Relaxed structures from a DFT study of an adlayer of CO on Si/Ti-terminated C54-TiSi2(131) (axes a < b < c)

They can include metastable forms and reference structures, such as a clean host or a free molecule. Learned potentials proposed many of the starting structures, and made any amorphous part.

A slab (COSi48Ti24), relaxed in rev-vdW-DF2 with the first 36 atoms held:
74
Lattice="11.2998 0 0 -0.3276 9.7828 0 0 0 25" pbc="T T F"
Ti 2.534 0.134 6.02
Si -0.004 1.211 6
Si 8.731 2.317 6.04
Ti 6.192 3.394 6.02
Si 3.653 4.472 6
Si 1.088 5.578 6.04
Ti 9.849 6.655 6.02
Si 7.311 7.733 6
Si 4.746 8.839 6.04
Si 6.667 0.95 6.575
Si 4.103 2.057 6.615
Ti 1.564 3.134 6.596
Si 10.325 4.211 6.575
Si 7.76 5.317 6.615
Ti 5.221 6.395 6.596
Si 2.682 7.472 6.575
Si 0.117 8.578 6.615
Ti 8.879 9.656 6.596
Si 4.083 0.167 8.302
Si 1.518 1.274 8.342
Ti 10.279 2.351 8.322
Si 7.74 3.428 8.302
Si 5.175 4.535 8.342
Ti 2.636 5.612 8.322
Si 0.098 6.689 8.302
Si 8.832 7.796 8.342
Ti 6.294 8.873 8.322
Si 8.189 1.013 8.918
Ti 5.651 2.09 8.898
Si 3.112 3.168 8.878
Si 0.547 4.274 8.918
Ti 9.308 5.351 8.898
Si 6.769 6.428 8.878
Si 4.204 7.535 8.918
Ti 1.666 8.612 8.898
Si 10.427 9.69 8.878
Si 0.519 2.389 10.619
Si 4.171 5.661 10.628
Si 7.841 8.897 10.621
Si 5.605 0.256 10.676
Ti 3.037 1.327 10.653
Si 9.253 3.514 10.69
Ti 6.703 4.585 10.68
Si 1.615 6.777 10.685
Ti 10.365 7.842 10.669
Ti 9.745 1.034 11.178
Si 7.202 2.143 11.178
Si 4.59 3.271 11.249
Ti 2.087 4.301 11.204
Si 10.882 5.4 11.184
Ti 5.743 7.565 11.23
Si 3.246 8.669 11.189
Si 8.263 6.51 11.308
Si 0.626 9.778 11.271
Si 4.605 1.302 12.82
Ti 10.802 3.531 12.891
Si 8.328 4.507 12.935
Ti 3.151 6.806 12.903
Si 0.689 7.793 12.896
Si 9.318 8.974 12.936
Ti 7.15 0.339 12.981
Si 1.989 2.47 12.975
Si 5.618 5.723 12.952
Ti 2.211 9.782 13.446
Si 0.016 1.023 13.465
Si 8.918 2.014 13.498
Si 3.588 4.314 13.476
Si 1.095 5.367 13.531
Ti 9.855 6.508 13.459
Si 7.32 7.531 13.487
Si 4.715 8.69 13.52
Ti 6.158 3.233 13.559
C 7.024 1.48 14.594
O 6.63 2.406 15.354

A slab (COSi48Ti24), relaxed in rev-vdW-DF2 with the first 36 atoms held:
74
Lattice="11.2998 0 0 -0.3276 9.7828 0 0 0 25" pbc="T T F"
Ti 2.534 0.134 6.02
Si -0.004 1.211 6
Si 8.731 2.317 6.04
Ti 6.192 3.394 6.02
Si 3.653 4.472 6
Si 1.088 5.578 6.04
Ti 9.849 6.655 6.02
Si 7.311 7.733 6
Si 4.746 8.839 6.04
Si 6.667 0.95 6.575
Si 4.103 2.057 6.615
Ti 1.564 3.134 6.596
Si 10.325 4.211 6.575
Si 7.76 5.317 6.615
Ti 5.221 6.395 6.596
Si 2.682 7.472 6.575
Si 0.117 8.578 6.615
Ti 8.879 9.656 6.596
Si 4.083 0.167 8.302
Si 1.518 1.274 8.342
Ti 10.279 2.351 8.322
Si 7.74 3.428 8.302
Si 5.175 4.535 8.342
Ti 2.636 5.612 8.322
Si 0.098 6.689 8.302
Si 8.832 7.796 8.342
Ti 6.294 8.873 8.322
Si 8.189 1.013 8.918
Ti 5.651 2.09 8.898
Si 3.112 3.168 8.878
Si 0.547 4.274 8.918
Ti 9.308 5.351 8.898
Si 6.769 6.428 8.878
Si 4.204 7.535 8.918
Ti 1.666 8.612 8.898
Si 10.427 9.69 8.878
Si 0.518 2.386 10.62
Si 4.167 5.653 10.629
Si 7.831 8.909 10.627
Si 5.603 0.257 10.682
Ti 3.046 1.326 10.678
Si 9.267 3.518 10.68
Ti 6.702 4.595 10.692
Si 1.614 6.78 10.678
Ti 10.36 7.85 10.677
Ti 9.734 1.038 11.2
Si 7.241 2.149 11.184
Ti 2.085 4.3 11.205
Si 10.884 5.408 11.185
Ti 5.747 7.563 11.203
Si 3.243 8.667 11.182
Si 4.598 3.267 11.285
Si 8.268 6.522 11.29
Si 0.627 9.782 11.283
Ti 7.133 0.278 12.891
Si 4.676 1.262 12.883
Ti 10.798 3.536 12.884
Si 8.354 4.535 12.939
Ti 3.145 6.803 12.885
Si 0.697 7.802 12.899
Si 1.982 2.458 12.961
Si 5.619 5.738 12.99
Si 9.289 8.987 12.96
Si 11.254 1.05 13.484
Si 8.754 2.113 13.524
Ti 6.214 3.276 13.477
Si 3.602 4.329 13.501
Si 1.109 5.365 13.516
Ti 9.876 6.522 13.46
Si 7.274 7.569 13.502
Si 4.77 8.611 13.53
Ti 2.225 9.777 13.458
C 6.81 4.254 15.219
O 7.137 4.758 16.209

A slab (C4O4Si48Ti24), relaxed in rev-vdW-DF2 with the first 36 atoms held:
80
Lattice="11.2998 0 0 -0.3276 9.7828 0 0 0 25" pbc="T T F"
Ti 2.534 0.134 6.02
Si -0.004 1.211 6
Si 8.731 2.317 6.04
Ti 6.192 3.394 6.02
Si 3.653 4.472 6
Si 1.088 5.578 6.04
Ti 9.849 6.655 6.02
Si 7.311 7.733 6
Si 4.746 8.839 6.04
Si 6.667 0.95 6.575
Si 4.103 2.057 6.615
Ti 1.564 3.134 6.596
Si 10.325 4.211 6.575
Si 7.76 5.317 6.615
Ti 5.221 6.395 6.596
Si 2.682 7.472 6.575
Si 0.117 8.578 6.615
Ti 8.879 9.656 6.596
Si 4.083 0.167 8.302
Si 1.518 1.274 8.342
Ti 10.279 2.351 8.322
Si 7.74 3.428 8.302
Si 5.175 4.535 8.342
Ti 2.636 5.612 8.322
Si 0.098 6.689 8.302
Si 8.832 7.796 8.342
Ti 6.294 8.873 8.322
Si 8.189 1.013 8.918
Ti 5.651 2.09 8.898
Si 3.112 3.168 8.878
Si 0.547 4.274 8.918
Ti 9.308 5.351 8.898
Si 6.769 6.428 8.878
Si 4.204 7.535 8.918
Ti 1.666 8.612 8.898
Si 10.427 9.69 8.878
Ti 3.065 1.315 10.64
Si 0.537 2.384 10.608
Si 4.168 5.637 10.574
Ti 10.373 7.837 10.633
Si 7.852 8.902 10.643
Si 5.596 0.239 10.682
Si 9.223 3.535 10.73
Ti 6.701 4.573 10.65
Si 1.598 6.771 10.688
Si 10.879 5.386 11.143
Ti 9.749 1.065 11.152
Si 7.193 2.111 11.221
Ti 2.106 4.287 11.184
Ti 5.75 7.54 11.164
Si 3.214 8.653 11.173
Si 4.591 3.255 11.288
Si 8.281 6.5 11.26
Si 0.628 9.78 11.257
Si 9.558 9.088 12.842
Si 4.589 1.265 12.877
Si 2 2.43 12.915
Si 8.219 4.558 12.926
Si 5.51 5.581 12.89
Si 0.609 7.777 12.852
Ti 10.819 3.604 12.96
Ti 3.142 6.842 12.984
Ti 7.272 0.247 13.13
Si 8.862 2.129 13.447
Si 1.217 5.336 13.443
Si 6.973 7.348 13.385
Si 4.788 8.671 13.442
Si 0.019 1.115 13.548
Ti 6.141 3.163 13.603
Si 3.601 4.232 13.575
Ti 2.168 9.725 13.556
Ti 9.709 6.613 13.755
C 8.409 8.295 14.125
C 10.674 4.697 14.623
C 3.003 7.967 14.62
C 6.99 1.412 14.697
O 9.021 7.809 15.212
O 6.579 2.32 15.44
O 2.595 8.867 15.387
O 10.382 5.504 15.495

A slab (C4O4Si48Ti24), relaxed in rev-vdW-DF2 with the first 36 atoms held:
80
Lattice="11.2998 0 0 -0.3276 9.7828 0 0 0 25" pbc="T T F"
Ti 2.534 0.134 6.02
Si -0.004 1.211 6
Si 8.731 2.317 6.04
Ti 6.192 3.394 6.02
Si 3.653 4.472 6
Si 1.088 5.578 6.04
Ti 9.849 6.655 6.02
Si 7.311 7.733 6
Si 4.746 8.839 6.04
Si 6.667 0.95 6.575
Si 4.103 2.057 6.615
Ti 1.564 3.134 6.596
Si 10.325 4.211 6.575
Si 7.76 5.317 6.615
Ti 5.221 6.395 6.596
Si 2.682 7.472 6.575
Si 0.117 8.578 6.615
Ti 8.879 9.656 6.596
Si 4.083 0.167 8.302
Si 1.518 1.274 8.342
Ti 10.279 2.351 8.322
Si 7.74 3.428 8.302
Si 5.175 4.535 8.342
Ti 2.636 5.612 8.322
Si 0.098 6.689 8.302
Si 8.832 7.796 8.342
Ti 6.294 8.873 8.322
Si 8.189 1.013 8.918
Ti 5.651 2.09 8.898
Si 3.112 3.168 8.878
Si 0.547 4.274 8.918
Ti 9.308 5.351 8.898
Si 6.769 6.428 8.878
Si 4.204 7.535 8.918
Ti 1.666 8.612 8.898
Si 10.427 9.69 8.878
Si 0.528 2.386 10.614
Ti 6.701 4.584 10.646
Si 4.178 5.655 10.593
Ti 10.352 7.844 10.638
Si 7.828 8.917 10.645
Si 5.577 0.245 10.7
Ti 3.057 1.323 10.67
Si 9.269 3.502 10.669
Si 1.601 6.756 10.664
Si 3.171 8.659 11.148
Ti 9.743 1.038 11.225
Si 7.223 2.138 11.171
Ti 2.105 4.288 11.185
Si 10.853 5.404 11.178
Si 8.269 6.516 11.171
Ti 5.743 7.563 11.248
Si 0.923 0.005 11.292
Si 4.591 3.28 11.279
Si 8.25 4.62 12.824
Si 0.616 7.781 12.814
Si 4.601 1.298 12.903
Si 1.989 2.45 12.934
Si 5.637 5.686 12.931
Ti 3.148 6.819 12.942
Si 9.351 8.94 12.924
Ti 7.183 0.343 12.982
Ti 10.82 3.619 12.996
Si 8.722 2.269 13.449
Si 4.707 8.668 13.446
Si -0.011 1.035 13.492
Ti 6.205 3.269 13.477
Si 3.678 4.265 13.519
Si 1.233 5.324 13.483
Ti 9.845 6.478 13.536
Si 7.337 7.423 13.551
Ti 2.151 9.724 13.564
C 6.273 8.686 14.531
C 10.638 4.734 14.625
C 2.857 7.891 14.609
O 6.764 9.773 15.035
C 6.667 4.189 15.315
O 10.241 5.654 15.379
O 2.447 8.755 15.397
O 6.917 4.696 16.318

A slab (C4O4Si48Ti24), relaxed in rev-vdW-DF2 with the first 36 atoms held:
80
Lattice="11.2998 0 0 -0.3276 9.7828 0 0 0 25" pbc="T T F"
Ti 2.534 0.134 6.02
Si -0.004 1.211 6
Si 8.731 2.317 6.04
Ti 6.192 3.394 6.02
Si 3.653 4.472 6
Si 1.088 5.578 6.04
Ti 9.849 6.655 6.02
Si 7.311 7.733 6
Si 4.746 8.839 6.04
Si 6.667 0.95 6.575
Si 4.103 2.057 6.615
Ti 1.564 3.134 6.596
Si 10.325 4.211 6.575
Si 7.76 5.317 6.615
Ti 5.221 6.395 6.596
Si 2.682 7.472 6.575
Si 0.117 8.578 6.615
Ti 8.879 9.656 6.596
Si 4.083 0.167 8.302
Si 1.518 1.274 8.342
Ti 10.279 2.351 8.322
Si 7.74 3.428 8.302
Si 5.175 4.535 8.342
Ti 2.636 5.612 8.322
Si 0.098 6.689 8.302
Si 8.832 7.796 8.342
Ti 6.294 8.873 8.322
Si 8.189 1.013 8.918
Ti 5.651 2.09 8.898
Si 3.112 3.168 8.878
Si 0.547 4.274 8.918
Ti 9.308 5.351 8.898
Si 6.769 6.428 8.878
Si 4.204 7.535 8.918
Ti 1.666 8.612 8.898
Si 10.427 9.69 8.878
Si 0.536 2.381 10.609
Ti 6.706 4.581 10.636
Si 4.159 5.652 10.584
Si 7.836 8.887 10.65
Si 5.618 0.243 10.67
Ti 3.059 1.318 10.651
Si 9.234 3.534 10.722
Si 1.585 6.782 10.706
Ti 10.377 7.832 10.658
Ti 9.743 1.053 11.149
Si 7.201 2.132 11.199
Si 4.6 3.264 11.247
Ti 2.109 4.296 11.173
Si 10.87 5.386 11.155
Ti 5.73 7.546 11.193
Si 3.256 8.653 11.177
Si 8.275 6.492 11.279
Si 0.626 9.778 11.276
Si 4.627 1.279 12.821
Si 9.443 9.044 12.834
Si 1.999 2.449 12.935
Si 8.233 4.569 12.929
Si 5.562 5.581 12.86
Ti 3.149 6.767 12.886
Si 0.655 7.77 12.942
Ti 10.825 3.579 12.955
Ti 7.201 0.3 13.07
Si 8.865 2.114 13.427
Ti 2.519 0.003 13.47
Si 0.019 1.066 13.52
Si 3.604 4.264 13.537
Si 1.243 5.296 13.455
Ti 6.17 3.179 13.583
Si 6.623 7.502 13.621
Si 4.594 8.742 13.611
Ti 9.741 6.562 13.745
C 8.323 8.148 14.083
C 10.686 4.654 14.63
C 6.942 1.421 14.674
O 8.977 7.706 15.172
C 2.932 0.976 15.286
O 6.549 2.33 15.426
O 10.4 5.449 15.51
O 3.162 1.501 16.285

A slab (C6O6Si48Ti24), relaxed in rev-vdW-DF2 with the first 36 atoms held:
84
Lattice="11.2998 0 0 -0.3276 9.7828 0 0 0 25" pbc="T T F"
Ti 2.534 0.134 6.02
Si -0.004 1.211 6
Si 8.731 2.317 6.04
Ti 6.192 3.394 6.02
Si 3.653 4.472 6
Si 1.088 5.578 6.04
Ti 9.849 6.655 6.02
Si 7.311 7.733 6
Si 4.746 8.839 6.04
Si 6.667 0.95 6.575
Si 4.103 2.057 6.615
Ti 1.564 3.134 6.596
Si 10.325 4.211 6.575
Si 7.76 5.317 6.615
Ti 5.221 6.395 6.596
Si 2.682 7.472 6.575
Si 0.117 8.578 6.615
Ti 8.879 9.656 6.596
Si 4.083 0.167 8.302
Si 1.518 1.274 8.342
Ti 10.279 2.351 8.322
Si 7.74 3.428 8.302
Si 5.175 4.535 8.342
Ti 2.636 5.612 8.322
Si 0.098 6.689 8.302
Si 8.832 7.796 8.342
Ti 6.294 8.873 8.322
Si 8.189 1.013 8.918
Ti 5.651 2.09 8.898
Si 3.112 3.168 8.878
Si 0.547 4.274 8.918
Ti 9.308 5.351 8.898
Si 6.769 6.428 8.878
Si 4.204 7.535 8.918
Ti 1.666 8.612 8.898
Si 10.427 9.69 8.878
Ti 3.056 1.315 10.649
Si 0.521 2.38 10.632
Si 4.172 5.643 10.642
Si 7.832 8.913 10.607
Si 5.596 0.24 10.671
Si 9.235 3.5 10.673
Ti 6.709 4.596 10.652
Si 1.614 6.761 10.683
Ti 10.35 7.844 10.659
Si 10.857 5.391 11.147
Si 7.199 2.143 11.181
Ti 2.089 4.284 11.228
Ti 5.751 7.562 11.183
Si 3.238 8.647 11.173
Si 0.636 9.766 11.236
Ti 9.725 1.032 11.253
Si 4.619 3.243 11.297
Si 8.241 6.542 11.266
Si 8.327 4.564 12.845
Ti 7.137 0.245 12.864
Si 4.653 1.263 12.899
Ti 10.777 3.49 12.917
Si 0.623 7.851 12.905
Si 2.034 2.447 12.996
Si 5.629 5.76 12.988
Ti 3.116 6.794 12.95
Si 9.25 8.952 12.964
Si 0.078 0.951 13.398
Si 8.621 2.188 13.449
Si 0.979 5.454 13.354
Ti 6.203 3.274 13.532
Si 3.703 4.286 13.469
Ti 9.844 6.54 13.491
Si 7.241 7.581 13.541
Si 4.788 8.635 13.473
Ti 2.208 9.765 13.484
C 10.796 3.352 14.983
C 2.832 6.883 15.002
C 6.944 4.374 15.111
C 5.54 2.242 15.204
C 10.313 7.553 15.266
C 2.406 0.904 15.38
O 10.816 3.294 16.139
O 7.337 4.891 16.072
O 2.678 6.932 16.148
O 5.263 1.723 16.198
O 10.571 8.088 16.255
O 2.282 1.4 16.41

A slab (C6O6Si48Ti24), relaxed in rev-vdW-DF2 with the first 36 atoms held:
84
Lattice="11.2998 0 0 -0.3276 9.7828 0 0 0 25" pbc="T T F"
Ti 2.534 0.134 6.02
Si -0.004 1.211 6
Si 8.731 2.317 6.04
Ti 6.192 3.394 6.02
Si 3.653 4.472 6
Si 1.088 5.578 6.04
Ti 9.849 6.655 6.02
Si 7.311 7.733 6
Si 4.746 8.839 6.04
Si 6.667 0.95 6.575
Si 4.103 2.057 6.615
Ti 1.564 3.134 6.596
Si 10.325 4.211 6.575
Si 7.76 5.317 6.615
Ti 5.221 6.395 6.596
Si 2.682 7.472 6.575
Si 0.117 8.578 6.615
Ti 8.879 9.656 6.596
Si 4.083 0.167 8.302
Si 1.518 1.274 8.342
Ti 10.279 2.351 8.322
Si 7.74 3.428 8.302
Si 5.175 4.535 8.342
Ti 2.636 5.612 8.322
Si 0.098 6.689 8.302
Si 8.832 7.796 8.342
Ti 6.294 8.873 8.322
Si 8.189 1.013 8.918
Ti 5.651 2.09 8.898
Si 3.112 3.168 8.878
Si 0.547 4.274 8.918
Ti 9.308 5.351 8.898
Si 6.769 6.428 8.878
Si 4.204 7.535 8.918
Ti 1.666 8.612 8.898
Si 10.427 9.69 8.878
Ti 3.055 1.317 10.637
Si 0.518 2.389 10.624
Ti 6.712 4.577 10.637
Si 4.175 5.649 10.624
Ti 10.37 7.838 10.637
Si 7.833 8.91 10.624
Si 5.584 0.229 10.678
Si 9.241 3.49 10.678
Si 1.599 6.751 10.678
Ti 9.732 1.033 11.246
Si 7.192 2.126 11.161
Si 4.605 3.26 11.238
Ti 2.089 4.294 11.247
Si 10.849 5.387 11.16
Si 8.262 6.521 11.237
Ti 5.747 7.554 11.246
Si 3.207 8.648 11.161
Si 0.62 9.782 11.236
Ti 7.117 0.229 12.928
Si 4.62 1.334 12.911
Si 1.993 2.44 12.94
Ti 10.775 3.489 12.928
Si 8.278 4.595 12.912
Si 5.649 5.701 12.94
Ti 3.131 6.75 12.928
Si 0.634 7.856 12.91
Si 9.307 8.962 12.94
Si 0.073 0.964 13.435
Si 8.6 2.222 13.386
Si 3.73 4.225 13.438
Si 0.957 5.484 13.383
Si 7.388 7.486 13.436
Si 4.615 8.744 13.385
Ti 2.524 0.022 13.477
Ti 6.182 3.283 13.477
Ti 9.839 6.545 13.477
C 7.153 0.026 14.987
C 10.823 3.286 14.987
C 3.16 6.551 14.988
C 3.022 0.972 15.28
C 6.677 4.236 15.279
C 10.34 7.493 15.28
O 10.872 3.192 16.14
O 3.196 6.46 16.142
O 6.866 9.716 16.141
O 3.3 1.477 16.278
O 6.954 4.742 16.277
O 10.621 7.997 16.278

A slab (C6O6Si48Ti24), relaxed in rev-vdW-DF2 with the first 36 atoms held:
84
Lattice="11.2998 0 0 -0.3276 9.7828 0 0 0 25" pbc="T T F"
Ti 2.534 0.134 6.02
Si -0.004 1.211 6
Si 8.731 2.317 6.04
Ti 6.192 3.394 6.02
Si 3.653 4.472 6
Si 1.088 5.578 6.04
Ti 9.849 6.655 6.02
Si 7.311 7.733 6
Si 4.746 8.839 6.04
Si 6.667 0.95 6.575
Si 4.103 2.057 6.615
Ti 1.564 3.134 6.596
Si 10.325 4.211 6.575
Si 7.76 5.317 6.615
Ti 5.221 6.395 6.596
Si 2.682 7.472 6.575
Si 0.117 8.578 6.615
Ti 8.879 9.656 6.596
Si 4.083 0.167 8.302
Si 1.518 1.274 8.342
Ti 10.279 2.351 8.322
Si 7.74 3.428 8.302
Si 5.175 4.535 8.342
Ti 2.636 5.612 8.322
Si 0.098 6.689 8.302
Si 8.832 7.796 8.342
Ti 6.294 8.873 8.322
Si 8.189 1.013 8.918
Ti 5.651 2.09 8.898
Si 3.112 3.168 8.878
Si 0.547 4.274 8.918
Ti 9.308 5.351 8.898
Si 6.769 6.428 8.878
Si 4.204 7.535 8.918
Ti 1.666 8.612 8.898
Si 10.427 9.69 8.878
Ti 3.052 1.335 10.643
Si 0.513 2.379 10.643
Si 4.175 5.654 10.62
Ti 10.377 7.824 10.642
Si 7.832 8.911 10.616
Si 5.577 0.246 10.682
Si 9.246 3.493 10.671
Ti 6.694 4.587 10.663
Si 1.623 6.759 10.672
Si 7.183 2.132 11.169
Ti 2.092 4.294 11.171
Si 10.879 5.381 11.166
Si 8.264 6.526 11.225
Si 3.241 8.669 11.176
Si 0.635 9.759 11.245
Ti 9.727 1.026 11.254
Si 4.601 3.264 11.285
Ti 5.737 7.568 11.263
Ti 7.149 0.208 12.924
Si 4.631 1.312 12.915
Ti 10.763 3.509 12.936
Si 8.307 4.59 12.851
Ti 3.138 6.796 12.878
Si 0.686 7.786 12.9
Si 9.327 8.931 12.935
Si 2.041 2.5 12.99
Si 5.569 5.71 12.973
Si 0.088 0.988 13.381
Si 8.593 2.211 13.37
Si 7.372 7.451 13.416
Ti 2.511 0.015 13.454
Ti 6.182 3.296 13.528
Si 1.134 5.352 13.456
Ti 9.873 6.514 13.489
Si 4.625 8.743 13.52
Si 3.56 4.354 13.566
C 7.196 9.744 14.941
C 10.661 3.397 15.003
C 6.974 4.349 15.116
C 5.417 2.33 15.195
C 10.331 7.536 15.268
C 2.313 0.865 15.377
O 7.384 4.845 16.079
O 7.43 9.633 16.07
O 5.09 1.857 16.197
O 10.611 3.345 16.158
O 10.58 8.073 16.257
O 2.149 1.329 16.417

A slab (C6O6Si48Ti24), relaxed in rev-vdW-DF2 with the first 36 atoms held:
84
Lattice="11.2998 0 0 -0.3276 9.7828 0 0 0 25" pbc="T T F"
Ti 2.534 0.134 6.02
Si -0.004 1.211 6
Si 8.731 2.317 6.04
Ti 6.192 3.394 6.02
Si 3.653 4.472 6
Si 1.088 5.578 6.04
Ti 9.849 6.655 6.02
Si 7.311 7.733 6
Si 4.746 8.839 6.04
Si 6.667 0.95 6.575
Si 4.103 2.057 6.615
Ti 1.564 3.134 6.596
Si 10.325 4.211 6.575
Si 7.76 5.317 6.615
Ti 5.221 6.395 6.596
Si 2.682 7.472 6.575
Si 0.117 8.578 6.615
Ti 8.879 9.656 6.596
Si 4.083 0.167 8.302
Si 1.518 1.274 8.342
Ti 10.279 2.351 8.322
Si 7.74 3.428 8.302
Si 5.175 4.535 8.342
Ti 2.636 5.612 8.322
Si 0.098 6.689 8.302
Si 8.832 7.796 8.342
Ti 6.294 8.873 8.322
Si 8.189 1.013 8.918
Ti 5.651 2.09 8.898
Si 3.112 3.168 8.878
Si 0.547 4.274 8.918
Ti 9.308 5.351 8.898
Si 6.769 6.428 8.878
Si 4.204 7.535 8.918
Ti 1.666 8.612 8.898
Si 10.427 9.69 8.878
Ti 3.052 1.335 10.643
Si 0.513 2.379 10.643
Si 4.175 5.654 10.62
Ti 10.376 7.824 10.642
Si 7.832 8.91 10.616
Si 5.578 0.247 10.682
Si 9.246 3.492 10.671
Ti 6.694 4.587 10.663
Si 1.623 6.759 10.672
Si 7.183 2.132 11.17
Ti 2.092 4.294 11.172
Si 10.878 5.381 11.165
Si 8.263 6.526 11.226
Si 3.241 8.668 11.175
Si 0.635 9.758 11.244
Ti 9.727 1.026 11.253
Si 4.601 3.264 11.284
Ti 5.737 7.568 11.264
Si 8.308 4.588 12.849
Ti 7.148 0.207 12.924
Si 4.63 1.312 12.915
Ti 10.764 3.509 12.935
Ti 3.137 6.797 12.878
Si 0.685 7.787 12.902
Si 9.326 8.932 12.936
Si 2.043 2.501 12.992
Si 5.571 5.71 12.974
Si 0.089 0.988 13.377
Si 8.594 2.208 13.373
Si 7.374 7.451 13.417
Ti 2.511 0.015 13.452
Ti 6.182 3.296 13.528
Si 1.132 5.354 13.454
Ti 9.873 6.514 13.489
Si 4.622 8.744 13.518
Si 3.561 4.356 13.566
C 7.168 9.739 14.945
C 10.672 3.388 15.002
C 6.989 4.341 15.113
C 5.4 2.346 15.195
C 10.324 7.54 15.268
C 2.303 0.847 15.384
O 7.408 4.832 16.076
O 7.388 9.627 16.078
O 5.064 1.879 16.198
O 10.63 3.33 16.157
O 10.569 8.078 16.257
O 2.134 1.298 16.427

A slab (C8O8Si48Ti24), relaxed in rev-vdW-DF2 with the first 36 atoms held:
88
Lattice="11.2998 0 0 -0.3276 9.7828 0 0 0 25" pbc="T T F"
Ti 2.534 0.134 6.02
Si -0.004 1.211 6
Si 8.731 2.317 6.04
Ti 6.192 3.394 6.02
Si 3.653 4.472 6
Si 1.088 5.578 6.04
Ti 9.849 6.655 6.02
Si 7.311 7.733 6
Si 4.746 8.839 6.04
Si 6.667 0.95 6.575
Si 4.103 2.057 6.615
Ti 1.564 3.134 6.596
Si 10.325 4.211 6.575
Si 7.76 5.317 6.615
Ti 5.221 6.395 6.596
Si 2.682 7.472 6.575
Si 0.117 8.578 6.615
Ti 8.879 9.656 6.596
Si 4.083 0.167 8.302
Si 1.518 1.274 8.342
Ti 10.279 2.351 8.322
Si 7.74 3.428 8.302
Si 5.175 4.535 8.342
Ti 2.636 5.612 8.322
Si 0.098 6.689 8.302
Si 8.832 7.796 8.342
Ti 6.294 8.873 8.322
Si 8.189 1.013 8.918
Ti 5.651 2.09 8.898
Si 3.112 3.168 8.878
Si 0.547 4.274 8.918
Ti 9.308 5.351 8.898
Si 6.769 6.428 8.878
Si 4.204 7.535 8.918
Ti 1.666 8.612 8.898
Si 10.427 9.69 8.878
Ti 3.056 1.316 10.629
Si 0.517 2.386 10.616
Ti 6.705 4.582 10.636
Si 4.169 5.646 10.622
Ti 10.373 7.833 10.627
Si 7.838 8.919 10.621
Si 5.587 0.234 10.671
Si 9.231 3.489 10.669
Si 1.604 6.75 10.674
Si 7.18 2.138 11.188
Ti 2.08 4.287 11.232
Si 10.838 5.385 11.174
Si 8.273 6.509 11.235
Ti 5.749 7.568 11.218
Si 3.226 8.654 11.16
Si 0.622 9.777 11.207
Ti 9.723 1.047 11.257
Si 4.612 3.247 11.273
Ti 7.164 0.229 12.94
Si 4.615 1.336 12.927
Si 2.036 2.433 12.945
Ti 10.802 3.464 12.922
Si 8.289 4.607 12.91
Si 5.59 5.732 12.915
Ti 3.12 6.784 12.943
Si 0.666 7.843 12.853
Si 9.292 8.961 12.923
Ti 2.516 0.008 13.448
Si 0.076 0.943 13.371
Si 8.602 2.273 13.436
Si 0.962 5.464 13.38
Si 7.336 7.492 13.395
Si 4.667 8.757 13.428
Ti 6.147 3.312 13.539
Si 3.672 4.27 13.45
Ti 9.836 6.56 13.537
C 11.166 3.15 14.93
C 7.374 9.74 14.919
C 3.023 6.756 15.017
C 6.276 4.612 15.132
C 10.521 7.722 15.101
C 5.683 2.194 15.226
C 9.314 5.524 15.263
C 2.586 0.845 15.384
O 7.703 9.6 16.021
O 0.086 3.005 16.058
O 6.246 5.261 16.091
O 10.873 8.267 16.06
O 5.466 1.681 16.236
O 2.969 6.748 16.171
O 9.093 5.038 16.284
O 2.592 1.285 16.444

A slab (C8O8Si48Ti24), relaxed in rev-vdW-DF2 with the first 36 atoms held:
88
Lattice="11.2998 0 0 -0.3276 9.7828 0 0 0 25" pbc="T T F"
Ti 2.534 0.134 6.02
Si -0.004 1.211 6
Si 8.731 2.317 6.04
Ti 6.192 3.394 6.02
Si 3.653 4.472 6
Si 1.088 5.578 6.04
Ti 9.849 6.655 6.02
Si 7.311 7.733 6
Si 4.746 8.839 6.04
Si 6.667 0.95 6.575
Si 4.103 2.057 6.615
Ti 1.564 3.134 6.596
Si 10.325 4.211 6.575
Si 7.76 5.317 6.615
Ti 5.221 6.395 6.596
Si 2.682 7.472 6.575
Si 0.117 8.578 6.615
Ti 8.879 9.656 6.596
Si 4.083 0.167 8.302
Si 1.518 1.274 8.342
Ti 10.279 2.351 8.322
Si 7.74 3.428 8.302
Si 5.175 4.535 8.342
Ti 2.636 5.612 8.322
Si 0.098 6.689 8.302
Si 8.832 7.796 8.342
Ti 6.294 8.873 8.322
Si 8.189 1.013 8.918
Ti 5.651 2.09 8.898
Si 3.112 3.168 8.878
Si 0.547 4.274 8.918
Ti 9.308 5.351 8.898
Si 6.769 6.428 8.878
Si 4.204 7.535 8.918
Ti 1.666 8.612 8.898
Si 10.427 9.69 8.878
Ti 3.061 1.325 10.633
Si 0.517 2.379 10.624
Si 4.171 5.646 10.607
Ti 10.373 7.825 10.624
Si 7.839 8.912 10.616
Si 5.58 0.244 10.673
Si 9.242 3.494 10.677
Ti 6.694 4.585 10.65
Si 1.623 6.757 10.667
Si 7.187 2.142 11.178
Ti 2.085 4.299 11.179
Si 10.865 5.39 11.196
Si 8.281 6.5 11.239
Ti 5.741 7.564 11.223
Si 3.232 8.668 11.183
Si 0.644 9.747 11.233
Ti 9.728 1.041 11.261
Si 4.598 3.257 11.29
Ti 7.173 0.224 12.925
Si 4.657 1.308 12.914
Si 2.014 2.474 12.935
Ti 10.805 3.468 12.928
Si 8.287 4.606 12.93
Si 5.537 5.708 12.923
Ti 3.139 6.79 12.882
Si 0.673 7.793 12.864
Si 9.287 8.943 12.918
Si 0.074 0.946 13.368
Si 8.599 2.265 13.415
Si 7.323 7.469 13.391
Ti 6.15 3.302 13.535
Si 1.083 5.392 13.455
Si 4.699 8.728 13.476
Ti 2.205 9.762 13.522
Si 3.535 4.337 13.55
Ti 9.842 6.544 13.551
C 7.363 9.755 14.911
C 11.057 3.126 14.953
C 6.271 4.609 15.121
C 10.297 7.805 15.115
C 2.127 8.394 15.078
C 2.673 1.165 15.212
C 5.734 2.18 15.229
C 9.321 5.511 15.279
O 2.115 7.698 16.003
O 7.667 9.624 16.021
O -0.092 2.948 16.087
O 6.252 5.252 16.084
O 10.496 8.403 16.085
O 2.708 1.734 16.214
O 5.546 1.673 16.249
O 9.083 5.044 16.305
